Relaxed structures from a DFT study of one Ar atom in amorphous Nb2O5

They can include metastable forms, forms that only their symmetry keeps from distorting, and reference structures, such as a clean host or a free molecule. Many lattices were held, and may come from another functional. Learned potentials proposed many of the starting structures, and made any amorphous part.

A cell of the film with one added Ar (1 Ar, 30 Nb and 75 O atoms), relaxed in r2SCAN+rVV10:
106
Lattice="11.51 -0.0138 0.5725 -0.0095 10.7479 0.6406 0.5719 0.6494 11.3502" pbc="T T T"
Nb 3.221 1.698 0.325
O 3.722 3.498 0.547
O 5.491 5.549 0.714
Nb 2.322 6.723 0.707
O 5.186 1.564 0.816
Nb 5.695 3.337 1.022
Nb 10.043 7.125 1.038
O 7.99 0.136 1.331
O 9.821 9.181 1.323
O 3.916 7.778 1.368
O 7.474 2.884 1.515
O 0.681 7.088 1.57
O 2.062 1.313 1.702
O 3.013 5.699 2.1
Nb 8.951 1.845 2.157
O 6.24 7.561 2.559
Nb 6.636 9.581 2.552
O 5.398 4.379 2.744
Nb 4.828 6.354 2.685
O 10.798 0.972 2.861
Nb 0.865 0.557 3.037
O 9.524 3.48 2.956
O 9.87 7.145 3.019
O 0.811 9.426 2.956
O 5.531 2.044 3.538
O 5.411 10.306 3.618
O 8.385 1.113 3.845
O 8.006 8.973 3.794
O 7.986 5.727 3.889
Nb 11.591 7.787 3.919
O 2.898 0.43 3.958
O 4.004 7.679 4.007
O 0.813 2.174 4.144
O 1.252 6.939 4.447
Nb 4.548 0.664 4.537
Nb 5.567 3.669 4.644
Nb 9.172 4.32 4.581
O 10.919 4.826 4.732
O 5.13 5.663 4.651
Nb 8.396 7.395 4.683
O 7.378 3.27 4.996
O 4.071 2.602 5.302
O 10.165 8.155 5.282
O 0.363 10.291 5.35
O 1.77 4.505 5.396
Nb 8.171 1.2 5.721
Nb 4.799 7.424 5.654
O 6.735 7.566 5.66
O 9.752 2.828 5.819
O 4.581 9.383 5.907
Nb 11.768 3.333 5.992
O 8.892 5.93 6.207
O 6.581 10.929 6.202
Nb 1.3 6.128 6.29
O 3.268 6.595 6.636
O 4.479 0.715 6.664
O 5.505 3.992 6.701
O 0.399 7.72 6.695
O 9.345 10.636 6.898
O 0.776 2.435 6.987
Nb 10.883 9.346 7.159
O 11.162 5.091 7.302
O 7.417 1.954 7.421
Nb 4.496 2.602 7.386
Nb 5.545 9.767 7.667
O 5.043 7.869 7.807
O 2.903 3.254 7.922
Nb 9.376 5.828 8.031
O 9.454 8.011 8.124
O 1.696 5.837 8.291
O 7.292 9.535 8.306
Ar 9.999 1.67 8.403
O 2.438 0.573 8.497
O 8.589 4.221 8.461
O 2.48 8.503 8.599
Nb 3.382 6.799 8.736
O 11.667 9.918 8.701
Nb 1.434 2.153 8.824
O 4.789 5.532 9.043
O 5.381 2.433 9.097
Nb 7.292 2.838 9.121
O 7.752 6.561 9.16
O 4.931 10.094 9.393
O 10.561 6.135 9.57
Nb 8.321 8.59 9.613
Nb 1.493 9.71 9.663
O 11.811 3.656 10.102
Nb 6.101 6.377 10.2
O 11.774 0.643 10.293
O 8.11 1.78 10.276
O 2.519 2.616 10.318
O 9.116 10.112 10.331
O 4.326 7.543 10.399
O 6.766 4.388 10.478
Nb 11.98 5.433 10.48
O 6.611 8.284 10.482
O 2.284 6.235 10.568
O 11.774 8.378 11.001
O 2.662 9.246 11.158
Nb 4.909 9.669 11.244
O 9.086 7.707 11.43
O 4.139 11.268 11.705
Nb 9.885 11.286 11.717
O 10.393 2.244 11.844
O 11.222 5.919 12.139
O 6.495 10.201 12.129

A cell of the film (30 Nb and 75 O atoms), relaxed in r2SCAN+rVV10:
105
Lattice="11.51 -0.0138 0.5725 -0.0095 10.7479 0.6406 0.5719 0.6494 11.3502" pbc="T T T"
O 5.198 1.617 0.356
Nb 3.189 1.716 0.395
O 9.97 1.44 0.71
O 5.419 5.474 0.666
Nb 2.295 6.685 0.84
Nb 5.692 3.319 1.003
O 10.525 5.454 0.98
O 3.754 3.403 1.121
Nb 10.138 7.371 1.061
O 3.933 7.731 1.39
O 7.415 2.599 1.493
O 1.884 1.439 1.732
O 0.737 7.12 1.745
O 8.168 10.538 1.922
Nb 8.905 1.694 2.235
O 3.072 5.672 2.234
O 6.309 7.539 2.501
Nb 6.657 9.511 2.525
O 5.773 4.5 2.746
Nb 4.87 6.319 2.69
O 1.045 9.539 2.706
O 9.453 3.369 2.936
O 9.951 7.81 2.967
Nb 0.883 0.515 3.051
O 10.736 0.89 3.077
O 5.367 2.147 3.326
O 5.458 10.426 3.51
O 8.333 5.862 3.656
O 2.923 0.315 3.91
O 8.279 0.988 3.895
O 4.136 7.712 4.019
Nb 11.626 8.143 4.088
O 7.779 9.008 4.074
Nb 4.575 0.633 4.435
O 0.806 1.851 4.524
Nb 9.149 4.321 4.514
O 1.172 7.005 4.504
Nb 5.576 3.657 4.572
O 4.963 5.57 4.646
O 10.938 4.664 4.709
Nb 8.39 7.409 4.736
O 7.389 3.308 4.926
O 0.309 9.714 5.028
O 4.104 2.495 5.238
O 1.716 4.455 5.439
O 10.053 8.013 5.459
O 6.459 0.516 5.749
O 6.711 7.291 5.731
Nb 4.819 7.385 5.7
Nb 8.281 1.209 5.794
O 9.7 2.761 5.794
O 4.76 9.389 5.85
Nb 11.685 3.276 6.027
O 8.779 5.764 6.159
Nb 1.305 6.109 6.287
O 5.486 3.893 6.63
O 4.182 0.61 6.674
O 3.252 6.582 6.67
O 0.492 7.752 6.836
O 9.443 10.62 6.888
O 0.445 2.72 7.2
O 11.099 5.242 7.248
Nb 4.42 2.513 7.273
Nb 10.88 9.232 7.262
O 7.81 1.902 7.569
Nb 5.44 9.838 7.698
O 2.8 3.16 7.802
O 4.978 7.931 7.812
Nb 9.303 5.81 8.004
O 9.491 8.015 8.158
O 7.226 9.526 8.229
O 8.558 4.208 8.449
O 1.64 5.893 8.367
O 2.507 8.593 8.636
O 11.659 9.981 8.74
O 5.49 2.256 8.841
Nb 3.336 6.813 8.785
Nb 1.315 2.459 8.92
O 4.754 5.543 8.984
O 1.893 0.651 9.125
Nb 7.332 2.813 9.131
O 7.704 6.597 9.107
O 4.876 10.138 9.473
O 10.393 5.934 9.63
Nb 8.236 8.66 9.598
O 11.046 1.503 9.668
Nb 1.377 9.553 9.768
O 0.502 3.858 9.967
Nb 6.061 6.384 10.158
O 8.976 10.211 10.219
O 8.299 1.868 10.305
O 2.797 2.829 10.283
O 6.72 4.399 10.421
O 4.329 7.543 10.391
O 6.616 8.28 10.526
Nb 11.892 5.699 10.658
O 2.337 6.181 10.705
Nb 9.924 0.726 10.833
O 11.897 7.873 10.765
O 2.603 9.142 11.215
Nb 4.803 9.706 11.322
O 9.157 7.992 11.521
O 11.167 9.956 11.842
O 3.952 11.201 11.968
O 6.408 10.245 12.134

A cell of the film with one added Ar (1 Ar, 30 Nb and 75 O atoms), relaxed in r2SCAN+rVV10:
106
Lattice="11.3899 -0.5111 0.0413 -0.4884 11.5831 0.5263 0.0426 0.534 10.9137" pbc="T T T"
O 10.305 0.442 0.415
O 10.021 6.995 0.736
Nb 0.533 8.379 0.659
O 2.513 4.606 0.82
O 3.28 2.185 0.908
O 0.792 6.491 0.857
O 7.399 7.188 0.863
O 7.704 0.021 0.984
O -0.075 3.82 1.012
Nb 3.032 6.396 1.02
Nb 10.363 4.997 1.133
O 4.85 6.305 1.111
O 8.464 4.731 1.178
Nb 3.22 10.029 1.241
Nb 6.589 5.297 1.266
Nb 1.653 3.025 1.494
O 5.061 9.677 1.541
O 2.475 8.273 1.664
O 5.798 3.7 1.755
Nb 9.3 -0.182 1.941
O 9.033 9.502 1.858
O 5.591 1.142 2.14
O 0.059 8.958 2.452
O 0.74 1.504 2.616
Nb 5.779 11.039 2.67
O 2.905 10.901 2.83
O 10.51 5.294 2.982
O 2.847 6.173 3.044
O 9.113 1.246 3.082
O 2.039 3.609 3.209
O 6.558 5.843 3.157
O 8.59 7.578 3.328
Nb 5.409 2.67 3.431
O 7.335 10.348 3.647
Nb 10.1 8.543 3.764
O 9.987 10.47 4.04
O 4.541 4.202 4.117
O 7.054 2.646 4.223
Nb 0.463 0.76 4.281
O 4.085 1.556 4.291
Nb 2.772 4.983 4.382
Nb 7.262 6.82 4.542
O 5.076 10.779 4.522
O 9.86 3.437 4.714
O 5.744 8.254 4.675
Nb 3.047 10.626 4.833
Nb 10.536 5.244 4.948
O 1.11 10.8 4.888
Nb 8.816 1.929 4.996
O 10.736 7.277 4.964
O 3.276 8.852 5.003
O 0.976 5.348 5.056
O 7.671 0.254 5.25
O 8.563 5.713 5.227
O 10.358 0.823 5.367
O 1.638 1.587 5.527
O 8.152 8.598 5.625
Nb 6.754 10.107 5.591
O 3.527 6.199 5.851
Nb 4.598 7.784 6.217
Nb 3.393 1.621 6.294
O 3.084 3.721 6.278
O 6.301 6.624 6.319
O 5.355 2.091 6.565
O 3.236 11.332 6.591
O 8.194 2.391 6.778
O 10.46 4.921 6.926
O 5.386 9.502 6.922
O 10.297 9.13 7.228
O 3.056 8.408 7.441
O 5.597 4.364 7.545
O 7.675 10.108 7.534
Nb 3.813 4.915 7.581
Nb 8.558 8.334 7.586
Nb 6.593 2.408 7.853
O 8.508 6.394 7.928
O 4.662 6.639 8.084
O 3.145 1.646 8.154
Ar 1.408 6.048 8.231
O 1.414 10.555 8.198
O 6.704 0.489 8.261
Nb 6.592 6.005 8.405
O 11.178 0.068 8.48
Nb 9.561 4.57 8.485
O 7.698 4.11 8.615
O 6.812 8.035 8.622
Nb -0.315 10.224 8.843
O 10.277 2.816 8.933
Nb 6.189 10.193 8.915
Nb 2.604 9.211 8.979
O 3.369 4.148 9.165
O 9.25 8.693 9.355
O 5.518 2.568 9.526
O 0.622 8.596 9.487
O 4.361 9.933 9.451
Nb 11.187 1.422 9.742
O 10.241 5.393 9.938
Nb 3.732 2.277 9.979
O 6.378 5.73 10.184
O 2.951 7.727 10.207
O 1.462 2.432 10.27
O 7.284 10.076 10.381
O 4.09 0.527 10.546
O 1.869 10.304 10.813
O 10.727 9.821 10.877
Nb 8.681 8.922 11.283

A cell of the film with one added Ar (1 Ar, 30 Nb and 75 O atoms), relaxed in r2SCAN+rVV10:
106
Lattice="11.3899 -0.5111 0.0413 -0.4884 11.5831 0.5263 0.0426 0.534 10.9137" pbc="T T T"
O 10.03 0.487 0.317
O 2.707 2.072 0.742
O 10.106 7.136 0.829
Nb 0.579 8.54 0.764
O 0.891 6.63 0.933
O 7.462 7.428 0.947
O 7.334 0.117 1.016
O -0.083 3.872 1.074
O 2.504 4.69 1.072
Nb 10.469 5.126 1.237
O 4.869 6.287 1.243
Nb 3.019 6.432 1.25
O 8.616 5.011 1.259
Nb 6.747 5.63 1.328
O 2.533 8.506 1.446
O 4.987 9.729 1.417
Nb 1.502 3.043 1.711
O 8.996 9.677 1.815
Nb 8.923 -0.071 1.853
O 6.415 3.837 1.925
O 5.513 1.27 2.301
O 0.173 9.136 2.522
O 0.588 1.559 2.712
Nb 5.306 11.013 2.819
O 9.006 1.286 3.114
O 10.697 5.319 3.073
O 3.284 10.74 3.117
O 6.673 6.09 3.21
O 2.788 6.452 3.172
Nb 5.666 2.875 3.371
O 2.044 3.649 3.4
O 8.862 7.65 3.375
O 7.091 10.386 3.583
O 4.614 4.395 3.851
Nb 10.307 8.6 3.961
O 9.849 10.458 4.169
Nb 0.304 0.702 4.32
O 4.107 1.948 4.317
O 7.156 2.88 4.392
Nb 2.903 5.056 4.39
Nb 7.517 6.886 4.62
O 5.877 8.248 4.694
O 10.07 3.424 4.813
O 5.003 10.723 4.764
Nb 2.898 10.385 4.908
O 0.974 10.682 4.88
Nb 8.849 2.009 5.074
Nb 10.728 5.222 5.075
O 10.916 7.272 5.106
O 7.633 0.347 5.215
O 1.163 5.477 5.185
O 8.742 5.688 5.238
O 1.567 1.578 5.443
O 10.303 0.802 5.479
O 3.223 8.654 5.489
O 8.258 8.616 5.631
Nb 6.799 10.192 5.572
O 3.85 6.147 5.772
Nb 3.378 1.738 5.996
O 3.069 3.822 6.247
Nb 4.833 7.767 6.196
O 6.53 6.585 6.353
O 3.134 11.438 6.467
O 5.322 2.297 6.566
O 8.183 2.43 6.791
O 5.485 9.511 6.969
O 10.64 4.955 7.062
O 10.438 9.091 7.189
O 7.833 10.185 7.449
Nb 3.527 5.085 7.614
Nb 8.67 8.341 7.593
O 1.571 9.551 7.81
Nb 6.499 2.555 7.875
O 5.395 4.564 7.887
O 2.107 6.429 7.878
O 3.012 1.497 8.008
O 8.612 6.414 7.974
O 4.705 6.924 8.034
O 6.805 0.574 8.159
Nb 6.626 6.089 8.423
Nb 9.605 4.558 8.526
O 7.648 4.192 8.579
O 6.982 8.146 8.613
O 10.738 11.408 8.735
O 10.133 2.697 8.827
Nb 2.011 8.025 8.824
Nb -0.105 10.106 8.78
Nb 6.4 10.324 8.832
O 2.958 3.994 8.973
O 5.227 2.249 9.3
O 9.431 8.802 9.32
O 0.315 8.125 9.53
O 4.638 9.913 9.534
Nb 10.909 1.171 9.56
Nb 3.363 2.13 9.691
O 1.196 2.091 9.85
O 10.275 5.277 10.016
O 6.638 6.035 10.239
O 1.724 10.002 10.244
O 3.177 7.747 10.278
O 7.529 10.261 10.294
O 3.715 0.399 10.575
Ar 4.789 4.229 10.913
O 10.819 9.922 10.868
Nb 3.596 10.189 11.078
Nb 8.817 9.103 11.278

A cell of the film with one added Ar (1 Ar, 30 Nb and 75 O atoms), relaxed in r2SCAN+rVV10:
106
Lattice="11.3899 -0.5111 0.0413 -0.4884 11.5831 0.5263 0.0426 0.534 10.9137" pbc="T T T"
O 10.036 0.38 0.284
O 3.213 2.233 0.839
O 10.03 7.074 0.826
O 7.384 7.313 0.833
Nb 0.528 8.492 0.791
O 2.555 4.696 0.876
O 7.343 -0.116 1.003
O 0.834 6.585 0.954
O -0.065 3.918 1.112
Nb 10.377 5.093 1.226
Nb 3.006 6.449 1.202
O 4.845 6.415 1.232
O 8.487 4.915 1.314
Nb 6.588 5.441 1.278
O 2.476 8.498 1.436
O 4.91 9.669 1.403
Nb 1.624 3.054 1.525
O 5.802 3.801 1.703
Nb 8.927 -0.201 1.86
O 8.987 9.547 1.876
O 5.54 1.162 2.247
O 0.732 1.559 2.583
O 0.099 9.066 2.551
Nb 5.297 10.925 2.818
O 8.982 1.257 3.022
O 10.592 5.375 3.07
O 2.755 6.376 3.121
O 3.281 10.712 3.128
O 2.054 3.688 3.219
O 6.622 5.891 3.195
O 8.693 7.591 3.347
Nb 5.443 2.774 3.356
O 7.089 10.331 3.629
Nb 10.13 8.607 3.882
O 4.547 4.338 4.005
O 9.873 10.509 4.088
Nb 0.36 0.784 4.224
O 7.067 2.815 4.176
O 4.077 1.831 4.361
Nb 2.826 5.041 4.403
Nb 7.39 6.822 4.571
O 5.811 8.23 4.657
O 9.93 3.49 4.764
O 4.991 10.757 4.8
Nb 8.786 2.014 4.927
Nb 2.92 10.48 4.947
O 1.011 10.803 4.885
Nb 10.63 5.281 5.023
O 1.056 5.41 5.122
O 10.789 7.336 5.068
O 7.653 0.339 5.205
O 10.312 0.896 5.334
O 8.66 5.715 5.285
O 1.556 1.655 5.438
O 3.174 8.739 5.51
O 8.217 8.632 5.623
Nb 6.77 10.186 5.599
O 3.742 6.211 5.75
Nb 3.307 1.737 6.183
Nb 4.771 7.779 6.184
O 3.006 3.866 6.318
O 6.465 6.613 6.342
O 5.28 2.292 6.585
O 3.095 11.468 6.604
O 8.096 2.453 6.684
O 10.639 5.022 7.047
O 5.455 9.501 6.978
O 10.389 9.22 7.248
O 7.777 10.212 7.481
Nb 3.538 5.124 7.649
Nb 8.66 8.388 7.578
Nb 6.529 2.593 7.81
O 5.417 4.586 7.754
O 1.501 9.579 7.838
O 2.055 6.435 7.874
O 8.625 6.485 7.994
O 4.664 6.933 8.018
O 3.014 1.717 8.11
O 6.723 0.632 8.217
O 0.089 0.476 8.394
O 7.684 4.273 8.41
Nb 6.616 6.109 8.399
Nb 9.623 4.6 8.497
O 6.958 8.135 8.629
O 10.228 2.751 8.847
Nb 1.934 8.032 8.809
Nb -0.135 10.159 8.876
Nb 6.345 10.354 8.857
O 3.156 4.162 9.17
O 9.379 8.868 9.342
O 5.362 2.548 9.491
O 4.581 9.921 9.511
O 0.252 8.141 9.553
Nb 11.086 1.34 9.717
Nb 3.587 2.321 9.876
O 10.217 5.309 10.037
O 6.432 5.85 10.202
O 3.121 7.787 10.245
O 1.654 10.03 10.272
O 7.433 10.24 10.325
O 1.25 2.462 10.373
O 3.758 0.438 10.493
O 10.766 9.858 10.934
Ar 7.926 2.962 10.953
Nb 3.536 10.208 11.052
Nb 8.717 9.009 11.273
